Relaxed structures from a DFT study of these cases:
- dimethylbis(methylcyclopentadienyl)hafnium adsorbed on a full inhibitor layer of acetic acid (bound by AcOH + OH* → C2H3O2* + H2O; 3.4 per nm²) on amorphous SiO2 with 4.1 OH per nm²
- the reaction [C2H3O2]* + Hf(MeCp)2Me2 → Me* + [C2H3O2]Hf(MeCp)2Me (Hf(MeCp)2Me2 = dimethylbis(methylcyclopentadienyl)hafnium) at a full inhibitor layer of acetic acid (bound by AcOH + OH* → C2H3O2* + H2O; 3.4 per nm²) on amorphous SiO2 with 4.1 OH per nm²
- the reaction O-H* + Hf(MeCp)2Me2 → O-Hf(MeCp)2Me* + CH4 (Hf(MeCp)2Me2 = dimethylbis(methylcyclopentadienyl)hafnium) at a full inhibitor layer of acetic acid (bound by AcOH + OH* → C2H3O2* + H2O; 3.4 per nm²) on amorphous SiO2 with 4.1 OH per nm²
- dimethylbis(methylcyclopentadienyl)hafnium adsorbed on a full inhibitor layer of acetic acid (bound by AcOH + OH* → C2H3O2* + H2O; 3.4 per nm²), less one molecule per cell, on amorphous SiO2 with 4.1 OH per nm²
- the reaction O-H* + Hf(MeCp)2Me2 → O-Hf(MeCp)2Me* + CH4 (Hf(MeCp)2Me2 = dimethylbis(methylcyclopentadienyl)hafnium) at a full inhibitor layer of acetic acid (bound by AcOH + OH* → C2H3O2* + H2O; 3.4 per nm²), less one molecule per cell, on amorphous SiO2 with 4.1 OH per nm²
- the reaction [C2H3O2]* + Hf(MeCp)2Me2 → Me* + [C2H3O2]Hf(MeCp)2Me (Hf(MeCp)2Me2 = dimethylbis(methylcyclopentadienyl)hafnium) at a full inhibitor layer of acetic acid (bound by AcOH + OH* → C2H3O2* + H2O; 3.4 per nm²), less one molecule per cell, on amorphous SiO2 with 4.1 OH per nm²

They can include metastable forms and reference structures, such as a clean host or a free molecule. Learned potentials proposed many of the starting structures, and made any amorphous part.

A slab (C22H40HfO64Si29), relaxed in r2SCAN+rVV10 with the first 34 atoms held:
156
Lattice="12.0481 0 0 -0.1842 12.0409 0 0 0 30" pbc="T T F"
H 6.495 8.504 6
H 1.397 2.37 6.221
H 5.891 4.253 6.189
H 11.44 11.547 6.236
O 0.269 11.591 6.618
O 0.771 2.226 6.933
O 8.161 3.645 7.092
H 10.633 4.226 7.212
Si 6.606 3.958 7.436
Si 6.571 8.685 7.449
Si 0.771 0.764 7.654
O 7.192 10.182 7.744
H 2.94 4.14 7.884
Si 9.444 3.98 8.027
O 5.941 2.668 8.148
O 7.549 7.546 8.092
O 5.076 8.57 8.086
O 2.237 0.405 8.21
O 6.488 5.182 8.481
O 9.145 0.083 8.704
O 11.695 0.874 8.784
O 9.067 5.368 8.81
O 3.884 10.753 8.875
O 9.703 2.679 8.951
Si 7.654 6.183 8.968
Si 7.948 10.878 9.001
Si 3.326 0.06 9.346
Si 10.2 1.178 9.301
Si 4.285 9.267 9.312
O 8.806 9.659 9.647
O 2.968 8.441 9.835
O 6.863 11.426 10.101
O 5.329 9.28 10.562
O 2.308 11.819 10.685
Si 3.008 4.301 9.334
O 3.025 5.895 9.48
O 4.478 1.16 9.663
Si 5.364 2.514 9.669
O 4.375 3.739 9.993
O 1.787 3.617 10.153
O 7.306 6.466 10.52
Si 2.852 7.027 10.588
O 6.533 2.638 10.814
O 10.332 1.075 10.899
Si 9.224 9.474 11.204
O 1.413 6.801 11.302
O 10.716 9.995 11.434
O 11.737 3.244 11.574
O 4.136 7.046 11.597
Si 1.307 3.317 11.678
O 9.029 7.96 11.719
Si 7.118 11.457 11.717
O 9.059 3.152 11.844
Si 10.481 2.304 11.94
Si 7.667 7.117 11.95
Si 4.965 8.421 11.921
O 7.943 0.847 12.042
Si 7.599 2.41 12.016
Si 2.002 0.302 12.129
O 8.202 10.347 12.086
O 1.999 1.932 12.184
O 0.317 11.832 12.332
O 6.413 8.005 12.509
O 1.712 4.583 12.641
Si 1.167 6.122 12.763
Si 11.443 10.584 12.754
O 5.908 11.267 12.784
O 3.979 9.274 12.87
O 7.933 5.994 13.062
O 0.311 9.347 13.25
O 2.746 11.64 13.262
O 10.722 1.766 13.418
O 11.705 6.126 13.357
O 7.126 2.75 13.536
H 9.247 3.903 13.57
O 1.941 7.166 13.759
O 10.362 11.17 13.812
H 5.556 4.781 14.008
Si 3.345 10.299 13.958
H 5.465 6.532 14.054
Si 1.137 8.482 14.343
H 3.264 3.449 14.413
Si 5.931 11.318 14.433
Si 10.343 0.616 14.501
H 4.164 1.919 14.55
O 9.246 4.256 14.471
Si 8.56 5.716 14.527
C 5.273 5.631 14.633
O 8.772 0.891 14.821
O 6.23 0.793 14.936
Si 7.465 1.834 14.875
H 4.221 5.575 14.892
Si 11.312 6.472 14.942
O 9.708 6.78 14.944
O 2.267 9.506 14.879
O 7.167 10.35 14.939
O 4.524 10.746 14.952
C 3.553 2.647 15.085
O 1.215 2.21 15.166
O 0.041 7.871 15.364
C 2.334 1.955 15.611
H 0.021 1.27 15.681
O 7.44 5.826 15.712
O 11.27 0.68 15.795
H 9.504 9.745 15.81
H 4.166 3.017 15.91
H 11.351 4.196 15.854
C 6.092 5.658 15.881
H 0.874 4.993 15.99
C 11.843 5.141 16.079
O 7.367 2.773 16.207
C 7.506 10.34 16.266
H 8.469 8.465 16.403
O 2.534 1.062 16.537
C 8.719 9.52 16.533
H 0.413 10.669 16.747
O 9.505 2.774 16.944
O 5.648 5.578 16.991
H 3.195 10.366 17.036
H 11.629 5.404 17.117
O 6.853 10.936 17.084
C 8.349 3.014 17.151
H 9.061 9.69 17.549
H 0.131 2.581 17.577
H 2.375 4.074 17.823
H 0.126 9.297 17.818
C 0.335 10.37 17.792
H 5.38 1.043 17.911
C 2.918 10.609 18.048
H 4.86 2.709 18.2
H 7.193 4.474 18.174
H 11.523 10.894 18.212
C 0.786 2.628 18.434
C 7.786 3.587 18.401
C 1.588 10.68 18.547
Hf 2.668 0.967 18.561
C 4.788 1.683 18.574
C 1.961 3.404 18.565
H 7.101 2.86 18.843
H 4.885 10.995 18.996
H 8.596 3.819 19.086
C 3.812 10.945 19.086
H 5.264 1.657 19.56
C 0.632 1.879 19.618
H 4.353 4.285 19.693
H 11.874 1.193 19.824
C 2.521 3.177 19.848
C 1.68 11.064 19.907
C 3.046 11.244 20.237
C 1.709 2.209 20.488
C 3.664 3.92 20.453
H 0.843 11.206 20.573
H 3.288 4.788 21.001
H 4.223 3.301 21.156
H 3.433 11.554 21.196
H 1.862 1.823 21.485

A slab (C7H20O62Si29), relaxed in r2SCAN+rVV10 with the first 34 atoms held:
118
Lattice="12.0481 0 0 -0.1842 12.0409 0 0 0 30" pbc="T T F"
H 6.495 8.504 6
H 1.397 2.37 6.221
H 5.891 4.253 6.189
H 11.44 11.547 6.235
O 0.269 11.591 6.618
O 0.771 2.226 6.933
O 8.161 3.645 7.092
H 10.633 4.226 7.212
Si 6.606 3.958 7.436
Si 6.571 8.685 7.449
Si 0.771 0.764 7.654
O 7.192 10.182 7.744
H 2.94 4.14 7.884
Si 9.444 3.98 8.027
O 5.941 2.668 8.148
O 7.549 7.546 8.092
O 5.076 8.57 8.086
O 2.237 0.405 8.21
O 6.488 5.182 8.481
O 9.145 0.083 8.704
O 11.695 0.874 8.784
O 9.067 5.368 8.81
O 3.884 10.753 8.875
O 9.703 2.679 8.951
Si 7.654 6.183 8.968
Si 7.948 10.878 9.001
Si 3.326 0.06 9.346
Si 10.2 1.178 9.301
Si 4.285 9.267 9.312
O 8.806 9.659 9.647
O 2.968 8.441 9.835
O 6.863 11.426 10.101
O 5.329 9.28 10.562
O 2.308 11.819 10.685
Si 3.006 4.299 9.332
O 3.004 5.892 9.478
O 4.476 1.164 9.665
Si 5.36 2.52 9.662
O 4.377 3.747 9.989
O 1.798 3.59 10.151
O 7.31 6.463 10.521
Si 2.847 7.027 10.587
O 6.551 2.665 10.774
O 10.326 1.075 10.902
Si 9.213 9.483 11.213
O 1.411 6.795 11.305
O 10.699 10.008 11.474
O 11.746 3.238 11.569
O 4.137 7.04 11.588
Si 1.317 3.306 11.676
O 9.015 7.971 11.727
Si 7.104 11.469 11.715
Si 10.487 2.305 11.941
O 9.07 3.155 11.855
Si 4.965 8.415 11.922
O 7.909 0.869 12.032
Si 7.594 2.438 11.988
Si 7.665 7.107 11.955
Si 2.009 0.288 12.137
O 8.202 10.372 12.093
O 1.989 1.922 12.218
O 0.318 11.826 12.329
O 6.406 7.985 12.517
O 1.716 4.57 12.641
Si 1.173 6.112 12.766
Si 11.445 10.593 12.784
O 5.884 11.258 12.759
O 3.977 9.255 12.879
O 7.951 5.974 13.054
O 0.293 9.348 13.289
O 2.739 11.608 13.263
O 10.75 1.777 13.428
O 11.715 6.093 13.371
O 7.072 2.817 13.48
H 9.252 3.876 13.645
O 1.938 7.161 13.759
O 10.406 11.212 13.876
H 5.301 6.304 14.02
Si 3.343 10.275 13.973
H 5.648 4.59 14.14
Si 1.136 8.469 14.363
Si 5.897 11.352 14.407
Si 10.269 0.653 14.499
O 9.2 4.235 14.542
Si 8.548 5.719 14.536
O 8.689 0.969 14.709
C 5.257 5.446 14.691
O 6.124 0.852 14.841
Si 7.364 1.878 14.804
O 9.716 6.768 14.932
O 2.268 9.487 14.897
O 7.152 10.428 14.937
H 4.227 5.269 14.988
Si 11.315 6.452 14.951
O 4.526 10.731 14.956
O 0.047 7.842 15.38
O 7.425 5.894 15.702
H 9.444 9.55 15.74
H 11.403 4.151 15.809
O 11.045 0.758 15.898
C 6.08 5.719 15.907
H 0.861 5.037 16.127
C 11.82 5.115 16.099
O 7.257 2.794 16.154
C 7.611 10.512 16.229
H 10.62 1.365 16.524
H 8.234 8.504 16.454
C 8.67 9.504 16.506
O 5.653 5.818 17.02
O 7.172 11.322 17.002
H 11.485 5.338 17.115
O 9.253 2.512 17.168
C 8.102 2.864 17.224
H 9.091 9.674 17.492
H 7.058 4.433 18.196
C 7.428 3.43 18.422
H 6.553 2.823 18.66
H 8.118 3.449 19.259

A molecule (C15H20HfO2), relaxed in r2SCAN+rVV10:
38
C15H20HfO2
C 0.623 3.078 -2.639
C -0.064 1.898 -2.003
O 0.673 1.28 -1.105
O -1.194 1.547 -2.295
H -0.025 3.541 -3.378
H 1.554 2.753 -3.106
H 0.893 3.804 -1.87
Hf 0.306 -0.284 0.133
C -0.305 -2.679 -0.247
C -0.885 -1.946 -1.321
C -2.335 -1.81 -1.657
C 0.185 -1.438 -2.095
C 1.403 -1.836 -1.506
C 1.101 -2.608 -0.36
H -0.851 -3.21 0.518
H -2.97 -1.928 -0.778
H -2.63 -2.579 -2.376
H -2.537 -0.836 -2.105
H 0.068 -0.809 -2.965
H 2.391 -1.563 -1.843
H 1.817 -3.042 0.319
C -0.689 -0.41 2.454
C -0.21 0.924 2.352
C 0.788 1.573 3.249
C -0.949 1.55 1.324
C -1.89 0.625 0.806
C -1.741 -0.581 1.527
H -0.32 -1.155 3.145
H 0.285 1.98 4.13
H 1.299 2.397 2.75
H 1.541 0.865 3.593
H -0.803 2.561 0.975
H -2.573 0.81 -0.01
H -2.319 -1.48 1.384
C 2.314 -0.266 1.123
H 2.553 0.758 1.427
H 2.399 -0.891 2.019
H 3.097 -0.591 0.432

A molecule (C15H20HfO2), relaxed in r2SCAN+rVV10:
38
C15H20HfO2
C 1.573 3.256 -1.736
C 1.042 2.001 -1.123
O -0.037 1.475 -1.517
O 1.671 1.433 -0.177
H 2.593 3.086 -2.082
H 1.623 4.033 -0.972
H 0.945 3.585 -2.558
Hf 0.176 -0.21 0.059
C -0.366 -2.502 -0.794
C -0.51 -1.617 -1.896
C -1.756 -1.313 -2.662
C 0.788 -1.139 -2.206
C 1.709 -1.691 -1.297
C 0.994 -2.537 -0.416
H -1.163 -3.057 -0.324
H -2.651 -1.484 -2.063
H -1.831 -1.949 -3.548
H -1.764 -0.275 -2.999
H 1.012 -0.427 -2.986
H 2.764 -1.471 -1.247
H 1.413 -3.094 0.406
C -1.441 -0.68 1.953
C -0.928 0.61 2.244
C -0.223 1.021 3.491
C -1.319 1.459 1.187
C -2.12 0.714 0.278
C -2.207 -0.601 0.766
H -1.294 -1.561 2.561
H -0.954 1.356 4.232
H 0.467 1.845 3.309
H 0.339 0.196 3.925
H -1.064 2.504 1.095
H -2.549 1.088 -0.638
H -2.744 -1.413 0.303
C 1.733 -0.622 1.655
H 1.917 0.288 2.23
H 1.482 -1.42 2.363
H 2.683 -0.89 1.185
